Relaxed structures from a DFT study of an adlayer of CN on Si-terminated NbSi2(10-12)

They can include metastable forms and reference structures, such as a clean host or a free molecule. Learned potentials proposed many of the starting structures, and made any amorphous part.

A slab (C17N17Nb27Si60), relaxed in rev-vdW-DF2 with the first 45 atoms held:
121
Lattice="14.3393 0 0 -4.658 10.7008 0 0 0 25" pbc="T T F"
Si 10.837 1.617 6
Si 6.56 2.243 6.037
Si -0.275 5.184 6
Si 9.787 5.81 6.037
Si 2.952 8.751 6
Si -1.325 9.377 6.037
Si 13.782 0.504 6.487
Si 2.67 4.071 6.487
Si 5.897 7.638 6.487
Nb 8.364 0.541 6.881
Si 4.105 1.081 6.863
Nb 11.592 4.108 6.881
Si 7.332 4.648 6.863
Nb 0.479 7.674 6.881
Si 10.559 8.215 6.863
Nb 0.284 2.986 7.313
Nb 3.511 6.553 7.313
Nb 6.738 10.12 7.313
Nb 1.702 0.082 7.744
Nb 4.929 3.648 7.744
Nb 8.156 7.215 7.744
Si 9.119 3.031 7.763
Si -1.993 6.598 7.763
Si 1.234 10.165 7.763
Si 12.238 1.901 8.138
Si 1.126 5.468 8.138
Si 4.353 9.035 8.138
Si 6.803 2.023 8.588
Si 2.526 2.649 8.626
Si 10.03 5.59 8.588
Si 5.753 6.216 8.626
Si -1.082 9.157 8.588
Si 8.981 9.783 8.626
Si 9.748 0.911 9.076
Si -1.364 4.478 9.076
Si 1.863 8.045 9.076
Nb 4.331 0.947 9.47
Si 0.071 1.487 9.451
Nb 7.558 4.514 9.47
Si 3.298 5.054 9.451
Nb 10.785 8.081 9.47
Si 6.525 8.621 9.451
Nb 10.589 3.393 9.901
Nb -0.523 6.96 9.901
Nb 2.704 10.526 9.901
Nb 11.978 0.48 10.343
Si 8.315 6.961 10.325
Nb 4.104 7.633 10.346
Si 5.113 3.448 10.413
Nb 0.89 4.064 10.36
Si -2.749 10.555 10.385
Si 11.427 5.84 10.721
Si 0.248 9.417 10.702
Si 8.243 2.259 10.783
Si 9.25 9.621 11.041
Si 6.009 6.025 11.053
Si 12.83 3.002 11.189
Si 1.74 6.553 11.211
Si 4.96 10.138 11.163
Si 2.876 2.484 11.265
Si 5.846 1.105 11.519
Si 9.039 4.766 11.671
Si -2.24 8.405 11.717
Si 2.361 8.902 11.822
Si -0.785 5.563 11.993
Nb 3.666 5.007 12.062
Nb 6.78 8.383 12.07
Nb 0.323 1.324 12.185
Si 10.4 1.9 12.217
Nb 9.736 7.403 12.368
Nb 3.365 0.123 12.61
Nb 6.618 3.755 12.692
Nb 0.043 7.949 12.794
Nb 8.052 0.692 12.944
Si 12.307 0.046 12.955
Si 0.775 4.003 13.04
C 5.78 6.093 13.004
Si 4.449 7.515 13.017
Nb 11.35 4.399 13.17
C 5.617 0.908 13.39
C 8.544 9.022 13.532
Si -3.989 9.781 13.517
C 1.67 1.522 13.708
Si 3.852 2.782 13.701
C 2.322 8.998 13.683
N 5.498 2.32 13.775
N 7.951 7.857 13.83
Si 5.503 10.099 13.799
C 2.248 4.885 13.873
N 6.665 5.475 13.866
C 9.689 5.725 13.871
Si 12.956 2.282 14.016
Si 8.696 2.971 14.02
N 10.814 6.458 14.046
Si -1.773 6.648 14.115
C -1.314 9.319 14.082
C -0.806 4.07 14.248
N 3.477 4.358 14.201
N 3.12 7.836 14.178
Si 1.772 6.642 14.341
N 2.736 1.585 14.378
Si 8.033 6.264 14.568
Si 1.455 10.313 14.648
N -1.315 8.237 14.724
N -1.477 5.052 14.789
C 7.993 1.679 15.208
C 10.02 3.459 15.203
N 7.475 0.599 15.305
C -3.818 9.674 15.354
C 5.646 9.457 15.528
C 12.689 1.544 15.681
N 10.848 3.776 15.973
C 1.299 6.612 16.132
C 0.481 10.104 16.179
C 7.986 6.19 16.386
N -3.771 9.458 16.5
N 5.691 8.945 16.577
N 12.559 0.978 16.694
N 0.828 6.555 17.197
N -0.116 10.152 17.178
N 8.016 6.035 17.539

A slab (C19N19Nb27Si60), relaxed in rev-vdW-DF2 with the first 45 atoms held:
125
Lattice="14.3393 0 0 -4.658 10.7008 0 0 0 25" pbc="T T F"
Si 10.837 1.617 6
Si 6.56 2.243 6.037
Si -0.275 5.184 6
Si 9.787 5.81 6.037
Si 2.952 8.751 6
Si -1.325 9.377 6.037
Si 13.782 0.504 6.487
Si 2.67 4.071 6.487
Si 5.897 7.638 6.487
Nb 8.364 0.541 6.881
Si 4.105 1.081 6.863
Nb 11.592 4.108 6.881
Si 7.332 4.648 6.863
Nb 0.479 7.674 6.881
Si 10.559 8.215 6.863
Nb 0.284 2.986 7.313
Nb 3.511 6.553 7.313
Nb 6.738 10.12 7.313
Nb 1.702 0.082 7.744
Nb 4.929 3.648 7.744
Nb 8.156 7.215 7.744
Si 9.119 3.031 7.763
Si -1.993 6.598 7.763
Si 1.234 10.165 7.763
Si 12.238 1.901 8.138
Si 1.126 5.468 8.138
Si 4.353 9.035 8.138
Si 6.803 2.023 8.588
Si 2.526 2.649 8.626
Si 10.03 5.59 8.588
Si 5.753 6.216 8.626
Si -1.082 9.157 8.588
Si 8.981 9.783 8.626
Si 9.748 0.911 9.076
Si -1.364 4.478 9.076
Si 1.863 8.045 9.076
Nb 4.331 0.947 9.47
Si 0.071 1.487 9.451
Nb 7.558 4.514 9.47
Si 3.298 5.054 9.451
Nb 10.785 8.081 9.47
Si 6.525 8.621 9.451
Nb 10.589 3.393 9.901
Nb -0.523 6.96 9.901
Nb 2.704 10.526 9.901
Nb 0.905 4.024 10.284
Nb 11.97 0.471 10.444
Si 5.113 3.478 10.423
Si 8.333 6.962 10.356
Nb 4.114 7.644 10.357
Si -2.742 10.564 10.367
Si 11.4 5.894 10.681
Si 0.289 9.417 10.725
Si 8.21 2.293 10.805
Si 6.017 5.998 11.048
Si 9.28 9.6 11.013
Si 12.831 2.97 11.118
Si 1.74 6.614 11.223
Si 2.907 2.523 11.266
Si 4.974 10.082 11.326
Si 5.835 1.181 11.515
Si 9.009 4.775 11.597
Si -2.214 8.418 11.66
Si -0.805 5.307 11.769
Si 10.272 1.783 12.063
Nb 3.544 5.034 12.132
Nb 6.864 8.332 12.072
Si 2.36 8.983 12.065
Nb 0.346 1.352 12.231
Nb 9.829 7.38 12.43
Nb 3.351 0.176 12.566
Nb 6.69 3.829 12.676
Nb 7.93 0.695 12.926
Si 0.97 3.917 12.852
Nb -0.008 7.929 12.861
Nb 11.276 4.551 12.954
C 6 6.172 12.971
Si 4.499 7.397 12.968
Si 12.651 0.057 13.081
C 5.567 1.041 13.411
C 8.627 8.97 13.496
Si -3.87 9.782 13.485
C -0.736 4.757 13.586
C 1.724 1.532 13.716
N 5.516 2.441 13.817
C 10.409 2.657 13.756
Si 3.875 2.886 13.751
N 6.796 5.525 13.883
N 7.974 7.872 13.915
C 2.136 4.803 14.015
C 9.867 5.778 14.014
N 11.097 6.436 14.035
C -1.383 9.414 14.007
Si -1.059 2.858 14.055
C 1.523 8.924 14.058
N 3.449 4.436 14.297
Si 4.34 9.344 14.294
N 2.793 1.63 14.368
N 11.579 2.969 14.382
Si 8.691 3.093 14.354
N -0.487 5.904 14.477
N 1.457 7.723 14.548
N 11.638 0.061 14.616
Si 8.199 6.266 14.585
N -1.297 8.382 14.72
C 5.973 10.147 14.743
Si 1.159 10.556 14.822
Si 1.234 6.11 14.995
Si -1.889 6.807 15.062
C 7.461 0.61 15.175
N 8.087 1.656 15.164
C -3.877 9.646 15.341
C -0.268 2.756 15.726
C 8.552 4.29 15.937
C 3.824 8.915 16.033
N 8.2 5.399 16.217
C 0.086 10.622 16.31
N -3.969 9.313 16.456
N 0.318 2.684 16.731
C 1.437 5.908 16.799
C -2.31 6.434 16.791
N 3.444 8.653 17.104
N 4.107 0.004 17.282
N 11.682 6.04 17.83
N 1.56 5.792 17.95

A slab (C19N19Nb27Si60), relaxed in rev-vdW-DF2 with the first 45 atoms held:
125
Lattice="14.3393 0 0 -4.658 10.7008 0 0 0 25" pbc="T T F"
Si 10.837 1.617 6
Si 6.56 2.243 6.037
Si -0.275 5.184 6
Si 9.787 5.81 6.037
Si 2.952 8.751 6
Si -1.325 9.377 6.037
Si 13.782 0.504 6.487
Si 2.67 4.071 6.487
Si 5.897 7.638 6.487
Nb 8.364 0.541 6.881
Si 4.105 1.081 6.863
Nb 11.592 4.108 6.881
Si 7.332 4.648 6.863
Nb 0.479 7.674 6.881
Si 10.559 8.215 6.863
Nb 0.284 2.986 7.313
Nb 3.511 6.553 7.313
Nb 6.738 10.12 7.313
Nb 1.702 0.082 7.744
Nb 4.929 3.648 7.744
Nb 8.156 7.215 7.744
Si 9.119 3.031 7.763
Si -1.993 6.598 7.763
Si 1.234 10.165 7.763
Si 12.238 1.901 8.138
Si 1.126 5.468 8.138
Si 4.353 9.035 8.138
Si 6.803 2.023 8.588
Si 2.526 2.649 8.626
Si 10.03 5.59 8.588
Si 5.753 6.216 8.626
Si -1.082 9.157 8.588
Si 8.981 9.783 8.626
Si 9.748 0.911 9.076
Si -1.364 4.478 9.076
Si 1.863 8.045 9.076
Nb 4.331 0.947 9.47
Si 0.071 1.487 9.451
Nb 7.558 4.514 9.47
Si 3.298 5.054 9.451
Nb 10.785 8.081 9.47
Si 6.525 8.621 9.451
Nb 10.589 3.393 9.901
Nb -0.523 6.96 9.901
Nb 2.704 10.526 9.901
Nb 0.902 4.03 10.286
Nb 11.977 0.459 10.419
Si 5.106 3.482 10.422
Si 8.339 6.959 10.358
Nb 4.115 7.643 10.358
Si -2.746 10.562 10.367
Si 11.395 5.902 10.691
Si 0.28 9.414 10.728
Si 8.219 2.28 10.795
Si 9.277 9.58 11.024
Si 12.833 2.971 11.11
Si 6.016 6.007 11.05
Si 1.734 6.627 11.232
Si 2.898 2.523 11.264
Si 4.967 10.078 11.318
Si 5.826 1.159 11.511
Si 9.021 4.779 11.593
Si -2.229 8.404 11.675
Si -0.813 5.323 11.771
Si 10.317 1.739 12.036
Nb 3.531 5.041 12.128
Nb 6.869 8.335 12.065
Si 2.354 8.987 12.067
Nb 0.347 1.359 12.227
Nb 9.825 7.337 12.463
Nb 3.34 0.173 12.563
Nb 6.665 3.85 12.669
Nb 7.922 0.713 12.937
Si 0.973 3.941 12.853
Nb -0.014 7.946 12.877
Nb 11.269 4.58 12.968
C 6.004 6.17 12.981
Si 4.501 7.392 12.975
Si 12.657 0.069 13.067
C 5.562 1.058 13.402
C 8.635 8.989 13.479
Si -3.87 9.786 13.494
C -0.729 4.783 13.583
C 1.722 1.541 13.711
C 10.488 2.627 13.68
Si 3.856 2.907 13.744
N 5.499 2.466 13.783
N 6.816 5.525 13.882
N 7.988 7.877 13.857
C 2.132 4.829 14.021
C -1.404 9.419 14.014
Si -1.039 2.878 14.055
Si 8.724 3.076 14.065
C 9.82 5.697 14.113
N 11.037 6.405 14.137
C 1.509 8.966 14.087
N 3.443 4.457 14.3
Si 4.387 9.355 14.264
N 2.791 1.64 14.363
N 11.598 2.998 14.373
N -0.49 5.931 14.475
N 11.672 0.077 14.622
Si 8.16 6.314 14.647
N 1.453 7.766 14.575
N -1.326 8.384 14.721
C 6.014 10.146 14.726
Si 1.174 10.616 14.841
Si 1.233 6.141 15.002
N 8.185 1.708 15.076
Si -1.905 6.807 15.094
C 7.379 0.821 15.265
C -3.877 9.696 15.35
C -0.244 2.791 15.723
C 3.81 9.034 16.007
N 7.94 6.419 16.34
C 0.074 10.636 16.309
N -3.958 9.427 16.483
N 0.353 2.748 16.723
C 1.458 5.945 16.802
C -2.232 6.477 16.85
N 3.347 8.883 17.067
N -0.604 10.677 17.254
C 7.815 6.503 17.52
N -2.496 6.135 17.93
N 1.621 5.843 17.95

A slab (C19N19Nb27Si60), relaxed in rev-vdW-DF2 with the first 45 atoms held:
125
Lattice="14.3393 0 0 -4.658 10.7008 0 0 0 25" pbc="T T F"
Si 10.837 1.617 6
Si 6.56 2.243 6.037
Si -0.275 5.184 6
Si 9.787 5.81 6.037
Si 2.952 8.751 6
Si -1.325 9.377 6.037
Si 13.782 0.504 6.487
Si 2.67 4.071 6.487
Si 5.897 7.638 6.487
Nb 8.364 0.541 6.881
Si 4.105 1.081 6.863
Nb 11.592 4.108 6.881
Si 7.332 4.648 6.863
Nb 0.479 7.674 6.881
Si 10.559 8.215 6.863
Nb 0.284 2.986 7.313
Nb 3.511 6.553 7.313
Nb 6.738 10.12 7.313
Nb 1.702 0.082 7.744
Nb 4.929 3.648 7.744
Nb 8.156 7.215 7.744
Si 9.119 3.031 7.763
Si -1.993 6.598 7.763
Si 1.234 10.165 7.763
Si 12.238 1.901 8.138
Si 1.126 5.468 8.138
Si 4.353 9.035 8.138
Si 6.803 2.023 8.588
Si 2.526 2.649 8.626
Si 10.03 5.59 8.588
Si 5.753 6.216 8.626
Si -1.082 9.157 8.588
Si 8.981 9.783 8.626
Si 9.748 0.911 9.076
Si -1.364 4.478 9.076
Si 1.863 8.045 9.076
Nb 4.331 0.947 9.47
Si 0.071 1.487 9.451
Nb 7.558 4.514 9.47
Si 3.298 5.054 9.451
Nb 10.785 8.081 9.47
Si 6.525 8.621 9.451
Nb 10.589 3.393 9.901
Nb -0.523 6.96 9.901
Nb 2.704 10.526 9.901
Nb 0.898 4.033 10.287
Nb 11.972 0.473 10.43
Si 5.124 3.5 10.425
Si 8.345 6.961 10.36
Nb 4.12 7.635 10.377
Si -2.741 10.57 10.353
Si 11.398 5.901 10.693
Si 0.269 9.432 10.713
Si 8.211 2.263 10.827
Si 9.279 9.597 11.018
Si 12.833 2.979 11.109
Si 6.032 6.014 11.068
Si 2.884 2.532 11.24
Si 1.732 6.605 11.214
Si 4.959 10.066 11.319
Si 5.871 1.22 11.462
Si 9.038 4.782 11.59
Si -2.215 8.444 11.689
Si -0.821 5.326 11.777
Si 2.344 8.926 11.971
Si 10.265 1.711 12.075
Nb 3.55 5.049 12.128
Nb 6.905 8.36 12.061
Nb 0.362 1.381 12.23
Nb 9.845 7.36 12.456
Nb 3.369 0.204 12.575
Nb 6.691 3.889 12.704
Si 0.993 3.952 12.861
Nb 0.01 7.958 12.854
Nb 7.891 0.576 13.017
Nb 11.261 4.588 13.007
C 6.045 6.186 13.006
Si 4.562 7.419 13.021
Si 12.678 0.092 13.075
C 5.619 1.159 13.33
C 8.678 9.01 13.465
Si -3.823 9.803 13.463
C -0.707 4.8 13.589
C 1.745 1.589 13.7
C 10.447 2.629 13.709
N 5.522 2.522 13.78
Si 3.885 2.977 13.777
N 6.884 5.553 13.895
N 8.022 7.905 13.855
C 1.688 9.044 13.897
C 2.155 4.87 14.007
Si -1.034 2.906 14.074
C 9.87 5.762 14.132
N 11.092 6.462 14.097
C -1.142 9.557 14.138
Si 8.656 2.941 14.193
N 2.82 1.698 14.35
N 11.593 2.997 14.349
N 3.465 4.523 14.32
N -0.438 5.998 14.407
N 1.586 7.826 14.447
Si 4.377 9.35 14.431
Si 0.67 10.475 14.505
N 11.681 0.05 14.614
Si 8.211 6.357 14.674
N -1.156 8.431 14.755
C 6.046 10.11 14.806
Si 1.29 6.247 14.931
C 8.06 1.223 15.038
Si -1.836 6.888 15.049
C -3.763 9.677 15.314
C -0.248 2.774 15.74
N 8.306 2.038 15.902
C 5.272 0.31 16.247
C 3.83 8.961 16.152
N 7.968 6.484 16.359
N -3.78 9.412 16.451
N 0.354 2.675 16.733
C 1.45 6.038 16.738
C -2.207 6.484 16.782
N 3.426 8.727 17.219
N 5.167 0.655 17.354
C 7.825 6.595 17.535
N -2.504 6.089 17.836
N 1.513 5.886 17.89

A slab (C20N20Nb27Si60), relaxed in rev-vdW-DF2 with the first 45 atoms held:
127
Lattice="14.3393 0 0 -4.658 10.7008 0 0 0 25" pbc="T T F"
Si 10.837 1.617 6
Si 6.56 2.243 6.037
Si -0.275 5.184 6
Si 9.787 5.81 6.037
Si 2.952 8.751 6
Si -1.325 9.377 6.037
Si 13.782 0.504 6.487
Si 2.67 4.071 6.487
Si 5.897 7.638 6.487
Nb 8.364 0.541 6.881
Si 4.105 1.081 6.863
Nb 11.592 4.108 6.881
Si 7.332 4.648 6.863
Nb 0.479 7.674 6.881
Si 10.559 8.215 6.863
Nb 0.284 2.986 7.313
Nb 3.511 6.553 7.313
Nb 6.738 10.12 7.313
Nb 1.702 0.082 7.744
Nb 4.929 3.648 7.744
Nb 8.156 7.215 7.744
Si 9.119 3.031 7.763
Si -1.993 6.598 7.763
Si 1.234 10.165 7.763
Si 12.238 1.901 8.138
Si 1.126 5.468 8.138
Si 4.353 9.035 8.138
Si 6.803 2.023 8.588
Si 2.526 2.649 8.626
Si 10.03 5.59 8.588
Si 5.753 6.216 8.626
Si -1.082 9.157 8.588
Si 8.981 9.783 8.626
Si 9.748 0.911 9.076
Si -1.364 4.478 9.076
Si 1.863 8.045 9.076
Nb 4.331 0.947 9.47
Si 0.071 1.487 9.451
Nb 7.558 4.514 9.47
Si 3.298 5.054 9.451
Nb 10.785 8.081 9.47
Si 6.525 8.621 9.451
Nb 10.589 3.393 9.901
Nb -0.523 6.96 9.901
Nb 2.704 10.526 9.901
Nb 11.99 0.482 10.278
Nb 0.91 4.033 10.329
Si -2.773 10.538 10.348
Si 5.106 3.46 10.381
Si 8.34 6.998 10.382
Nb 4.144 7.663 10.418
Si 8.236 2.29 10.726
Si 11.405 5.898 10.698
Si 0.307 9.414 10.728
Si 12.792 2.916 11.129
Si 9.201 9.558 11.096
Si 4.95 10.233 11.142
Si 2.91 2.479 11.241
Si 6.072 6.043 11.164
Si 1.774 6.654 11.267
Si 5.853 1.23 11.541
Si 8.961 4.858 11.601
Si -2.187 8.433 11.598
Si -0.836 5.218 11.822
Nb 6.782 8.594 12.038
Nb 0.405 1.301 12.14
Si 10.275 2.031 12.136
Nb 3.575 4.934 12.095
Si 2.436 9.033 12.219
Nb 3.336 0.135 12.51
Nb 9.923 7.372 12.451
Nb 6.633 3.828 12.592
Si 12.085 0.408 12.8
Nb 8.047 0.827 12.935
Si 0.855 3.803 12.906
Nb 11.267 4.438 12.895
Nb -0.018 7.9 12.857
Si 4.539 7.942 13.286
C 5.662 1.047 13.44
C 5.474 5.309 13.366
C 1.803 1.477 13.627
C -0.794 4.561 13.729
N 4.683 6.226 13.664
Si -4 9.704 13.736
N 13.622 0.157 13.762
C 13.23 1.503 13.816
Si 3.921 2.849 13.815
C 7.357 7.635 13.838
N 5.546 2.419 13.914
C 9.858 5.751 13.936
Si 5.487 10.274 13.853
Si 8.085 5.378 14.02
C 2.038 4.691 14.091
N 11.053 6.316 14.144
C 1.578 8.882 14.107
C -0.925 9.502 14.22
N 2.849 1.552 14.319
C 10.157 3.159 14.357
N 3.241 4.262 14.446
N -0.511 5.841 14.438
N 1.386 7.673 14.537
Si 8.303 2.842 14.6
N -1.221 8.303 14.636
Si 0.678 10.416 14.705
Si 12.976 3.043 14.768
N 7.444 6.885 14.788
N 11.253 3.269 14.975
Si 1.169 6.08 15.041
C 8.063 0.713 15.111
Si -1.874 6.808 15.053
C 4.132 8.283 15.08
C -3.523 9.776 15.528
C 6.283 10.425 15.518
N 3.97 8.357 16.235
N 8.037 0.574 16.287
C -0.428 3.089 16.337
C 7.831 3.492 16.255
N 11.644 0.045 16.393
C 5.139 0.432 16.375
N -3.298 9.707 16.671
C 1.4 5.997 16.844
C -2.216 6.473 16.807
N 0.398 3.025 17.156
N 7.534 4.123 17.192
N 4.821 0.911 17.388
N -2.458 6.116 17.888
N 1.551 6.042 17.997

A slab (C20N20Nb27Si60), relaxed in rev-vdW-DF2 with the first 45 atoms held:
127
Lattice="14.3393 0 0 -4.658 10.7008 0 0 0 25" pbc="T T F"
Si 10.837 1.617 6
Si 6.56 2.243 6.037
Si -0.275 5.184 6
Si 9.787 5.81 6.037
Si 2.952 8.751 6
Si -1.325 9.377 6.037
Si 13.782 0.504 6.487
Si 2.67 4.071 6.487
Si 5.897 7.638 6.487
Nb 8.364 0.541 6.881
Si 4.105 1.081 6.863
Nb 11.592 4.108 6.881
Si 7.332 4.648 6.863
Nb 0.479 7.674 6.881
Si 10.559 8.215 6.863
Nb 0.284 2.986 7.313
Nb 3.511 6.553 7.313
Nb 6.738 10.12 7.313
Nb 1.702 0.082 7.744
Nb 4.929 3.648 7.744
Nb 8.156 7.215 7.744
Si 9.119 3.031 7.763
Si -1.993 6.598 7.763
Si 1.234 10.165 7.763
Si 12.238 1.901 8.138
Si 1.126 5.468 8.138
Si 4.353 9.035 8.138
Si 6.803 2.023 8.588
Si 2.526 2.649 8.626
Si 10.03 5.59 8.588
Si 5.753 6.216 8.626
Si -1.082 9.157 8.588
Si 8.981 9.783 8.626
Si 9.748 0.911 9.076
Si -1.364 4.478 9.076
Si 1.863 8.045 9.076
Nb 4.331 0.947 9.47
Si 0.071 1.487 9.451
Nb 7.558 4.514 9.47
Si 3.298 5.054 9.451
Nb 10.785 8.081 9.47
Si 6.525 8.621 9.451
Nb 10.589 3.393 9.901
Nb -0.523 6.96 9.901
Nb 2.704 10.526 9.901
Nb 11.975 0.467 10.292
Nb 0.901 4.027 10.322
Nb 4.109 7.642 10.342
Si 5.099 3.48 10.4
Si 8.355 6.983 10.378
Si -2.777 10.558 10.362
Si 8.242 2.309 10.709
Si 11.421 5.885 10.687
Si 0.327 9.415 10.744
Si 9.213 9.56 11.114
Si 12.786 2.932 11.165
Si 6.031 6.076 11.203
Si 1.767 6.62 11.234
Si 4.941 10.098 11.211
Si 2.906 2.485 11.272
Si 5.841 1.204 11.567
Si 8.951 4.847 11.611
Si -2.194 8.445 11.562
Si -0.794 5.286 11.838
Nb 6.882 8.586 12.013
Si 10.312 2.039 12.145
Nb 3.564 4.953 12.122
Si 2.404 8.931 12.1
Nb 0.349 1.305 12.151
Nb 9.966 7.349 12.442
Nb 3.346 0.137 12.536
Nb 6.594 3.859 12.657
Si 11.982 0.313 12.893
Nb 8.051 0.816 12.863
Si 0.868 3.811 12.898
Nb 11.287 4.495 12.907
Nb -0.128 7.859 12.857
C 5.694 0.979 13.48
C 5.416 5.365 13.46
C 1.724 1.418 13.679
C -0.732 4.667 13.727
N 4.612 6.286 13.723
Si -4.028 9.741 13.697
N 13.573 0.191 13.804
C 13.129 1.512 13.815
Si 3.889 2.712 13.773
Si 5.13 9.573 13.796
N 5.528 2.357 13.948
C 7.324 7.645 13.86
C 1.577 8.709 13.898
Si 8.093 5.422 14.042
C 9.866 5.803 13.981
C -1.452 9.354 13.953
C 2.075 4.63 14.081
N 11.089 6.3 14.218
C 10.204 3.191 14.328
N 2.779 1.472 14.355
N 3.285 4.167 14.392
Si 8.363 2.847 14.525
N -0.397 5.955 14.469
N 2.235 7.607 14.587
Si -1.348 3.103 14.728
Si 4.02 7.636 14.661
N -1.313 8.317 14.662
N 7.378 6.889 14.814
Si 1.231 10.322 14.787
C 7.972 0.376 14.883
N 11.281 3.344 14.981
Si 1.349 6.108 14.996
Si -1.858 6.76 15.148
C 5.991 10.268 15.319
C -3.776 9.496 15.522
N 2.723 10.608 15.834
N 11.27 0.154 16.118
C -0.006 10.426 16.151
C 7.923 3 16.302
C -0.338 3.117 16.256
C 4.54 7.273 16.383
N -3.757 9.026 16.591
C 1.389 6.076 16.822
C -2.077 6.376 16.904
N 0.54 3.034 17.017
N -0.75 10.568 17.035
N 7.613 3.172 17.413
N 4.94 7.096 17.462
N -2.235 5.952 17.976
N 1.384 6.184 17.981

A slab (C20N20Nb27Si60), relaxed in rev-vdW-DF2 with the first 45 atoms held:
127
Lattice="14.3393 0 0 -4.658 10.7008 0 0 0 25" pbc="T T F"
Si 10.837 1.617 6
Si 6.56 2.243 6.037
Si -0.275 5.184 6
Si 9.787 5.81 6.037
Si 2.952 8.751 6
Si -1.325 9.377 6.037
Si 13.782 0.504 6.487
Si 2.67 4.071 6.487
Si 5.897 7.638 6.487
Nb 8.364 0.541 6.881
Si 4.105 1.081 6.863
Nb 11.592 4.108 6.881
Si 7.332 4.648 6.863
Nb 0.479 7.674 6.881
Si 10.559 8.215 6.863
Nb 0.284 2.986 7.313
Nb 3.511 6.553 7.313
Nb 6.738 10.12 7.313
Nb 1.702 0.082 7.744
Nb 4.929 3.648 7.744
Nb 8.156 7.215 7.744
Si 9.119 3.031 7.763
Si -1.993 6.598 7.763
Si 1.234 10.165 7.763
Si 12.238 1.901 8.138
Si 1.126 5.468 8.138
Si 4.353 9.035 8.138
Si 6.803 2.023 8.588
Si 2.526 2.649 8.626
Si 10.03 5.59 8.588
Si 5.753 6.216 8.626
Si -1.082 9.157 8.588
Si 8.981 9.783 8.626
Si 9.748 0.911 9.076
Si -1.364 4.478 9.076
Si 1.863 8.045 9.076
Nb 4.331 0.947 9.47
Si 0.071 1.487 9.451
Nb 7.558 4.514 9.47
Si 3.298 5.054 9.451
Nb 10.785 8.081 9.47
Si 6.525 8.621 9.451
Nb 10.589 3.393 9.901
Nb -0.523 6.96 9.901
Nb 2.704 10.526 9.901
Nb 11.97 0.471 10.305
Nb 0.898 4.043 10.323
Nb 4.124 7.621 10.311
Si 5.076 3.459 10.398
Si 8.352 7.011 10.383
Si -2.772 10.535 10.357
Si 8.228 2.313 10.744
Si 11.403 5.905 10.689
Si 0.335 9.385 10.724
Si 12.789 2.924 11.144
Si 9.229 9.598 11.125
Si 6.062 6.057 11.172
Si 4.942 10.22 11.219
Si 2.828 2.448 11.275
Si 1.752 6.652 11.252
Si 5.87 1.224 11.519
Si 8.93 4.876 11.614
Si -2.145 8.4 11.574
Si -0.837 5.253 11.823
Nb 6.845 8.574 11.991
Nb 0.344 1.36 12.081
Si 10.278 2.051 12.143
Nb 3.557 4.959 12.067
Si 2.501 9.049 12.292
Nb 3.405 0.071 12.526
Nb 9.948 7.416 12.455
Nb 6.542 3.869 12.637
Si 11.983 0.346 12.898
Si 0.781 3.797 12.912
Nb 11.242 4.492 12.885
Nb -0.002 7.869 12.901
Si 4.605 7.877 12.907
Nb 8.027 0.874 12.964
C 5.624 1.038 13.405
C 5.331 5.345 13.46
C 1.698 0.927 13.748
Si 3.724 2.655 13.731
C -0.825 4.594 13.722
N 4.527 6.291 13.668
N 13.572 0.219 13.773
C 13.215 1.568 13.768
N 5.407 2.418 13.799
C 7.31 7.631 13.825
Si -3.93 9.892 13.842
C 9.847 5.824 13.928
C 2.01 4.687 14.019
Si 8.081 5.403 14.037
N 11.051 6.369 14.155
C 1.594 8.879 14.168
C -0.87 9.46 14.247
N 2.8 1.309 14.32
N 3.193 4.143 14.303
Si 5.373 10.442 14.291
C 10.13 3.27 14.376
N -0.495 5.867 14.419
Si 8.294 2.914 14.61
N 1.432 7.681 14.608
N -1.192 8.294 14.716
Si 0.691 10.441 14.738
Si 12.949 3.081 14.776
N 7.394 6.89 14.783
N 11.244 3.422 14.95
Si 1.203 6.058 15.03
C 7.886 0.543 15.105
Si -1.869 6.797 15.089
C 4.897 8.891 15.222
C -3.825 9.296 15.604
C 10.939 0.522 15.738
N 4.494 8.002 15.869
N 7.74 0.277 16.251
C 4.983 0.528 16.349
C -0.335 3.096 16.269
N 11.697 1.053 16.448
C 7.879 3.3 16.357
N 10.518 8.718 16.619
C 1.448 5.946 16.831
C -2.11 6.276 16.814
N 0.596 2.993 16.962
N 4.589 1.015 17.331
N 7.609 3.715 17.413
N -2.23 5.749 17.846
N 1.634 6.009 17.978
